Relaxed surfaces of PtRh (R-3m)

Miller indices refer to the conventional cell with roughly a = 2.7 Å, c = 13.3 Å. A slab's termination, or an adsorbate's site, needn't be the most stable one. Unless it was free, the lattice is the bulk crystal's, which may come from another functional.

A (0001) slab (4 Pt and 4 Rh atoms), relaxed in r2SCAN with the first 4 atoms held:
8
Lattice="2.7425 0 0 -1.3713 2.3751 0 0 0 29.9381" pbc="T T F"
Rh 0 1.583 11.627
Pt 0 0 13.855
Rh 1.371 0.792 16.083
Pt 0 1.583 18.312
Rh 0 0 7.219
Pt 1.371 0.792 9.42
Rh 0 0 20.513
Pt 1.371 0.792 22.759

A (01-12) slab (7 Pt and 7 Rh atoms), relaxed in r2SCAN:
14
Lattice="2.7425 0 0 0 4.7295 0 0 0 27.7682" pbc="T T F"
Pt 0 4.723 7.143
Rh 1.371 2.336 7.251
Rh 0 1.57 9.428
Pt 1.371 3.936 9.42
Rh 1.371 0.777 11.629
Pt 0 3.141 11.656
Pt 1.371 2.344 13.884
Rh 0 4.709 13.884
Pt 0 1.547 16.112
Rh 1.371 3.911 16.14
Pt 1.371 0.752 18.348
Rh 0 3.118 18.34
Rh 1.371 2.352 20.517
Pt 0 4.695 20.625

A (10-11) slab (14 Pt and 14 Rh atoms), relaxed in r2SCAN:
28
Lattice="2.7425 0 0 0 9.0528 0 0 0 30.7094" pbc="T T F"
Rh 0 6.543 7.429
Pt 1.371 4.464 8.337
Pt 0 9.008 8.38
Rh 0 2.446 9.435
Rh 1.371 6.994 9.602
Pt 1.371 0.445 10.679
Pt 0 4.93 10.693
Rh 1.371 2.881 11.816
Rh 0 7.422 11.884
Pt 0 0.822 13.02
Pt 1.371 5.364 13.023
Rh 0 3.292 14.134
Rh 1.371 7.836 14.238
Pt 1.371 1.246 15.355
Pt 0 5.773 15.355
Rh 1.371 3.71 16.471
Rh 0 8.253 16.576
Pt 0 1.671 17.689
Pt 1.371 6.181 17.686
Rh 0 4.123 18.825
Rh 1.371 8.664 18.893
Pt 1.371 2.048 20.03
Pt 0 6.616 20.016
Rh 1.371 4.551 21.108
Rh 0 0.046 21.275
Pt 0 2.537 22.329
Pt 1.371 7.081 22.372
Rh 0 5.002 23.281

A (01-15) slab (18 Pt and 18 Rh atoms), relaxed in r2SCAN:
36
Lattice="2.7425 0 0 0 11.9216 0 0 0 30.3218" pbc="T T F"
Rh 0 5.045 7.341
Pt 1.371 7.219 8.061
Pt 0 1.328 8.171
Rh 1.371 3.456 8.893
Rh 0 9.278 8.991
Pt 1.371 11.51 9.703
Pt 0 5.614 9.893
Rh 0 1.834 10.746
Rh 1.371 7.818 10.77
Pt 1.371 4.034 11.632
Pt 0 10.038 11.592
Rh 1.371 0.262 12.504
Rh 0 6.237 12.484
Pt 0 2.458 13.371
Pt 1.371 8.433 13.393
Rh 1.371 4.655 14.294
Rh 0 10.619 14.27
Pt 1.371 0.881 15.161
Pt 0 6.841 15.161
Rh 1.371 9.028 16.027
Rh 0 3.063 16.052
Pt 1.371 5.25 16.929
Pt 0 11.225 16.951
Rh 1.371 1.499 17.818
Rh 0 7.445 17.838
Pt 0 3.645 18.729
Pt 1.371 9.649 18.69
Rh 1.371 5.865 19.552
Rh 0 11.849 19.576
Pt 0 8.069 20.429
Pt 1.371 2.173 20.619
Rh 0 4.405 21.331
Rh 1.371 10.227 21.428
Pt 0 0.433 22.151
Pt 1.371 6.464 22.261
Rh 0 8.637 22.981
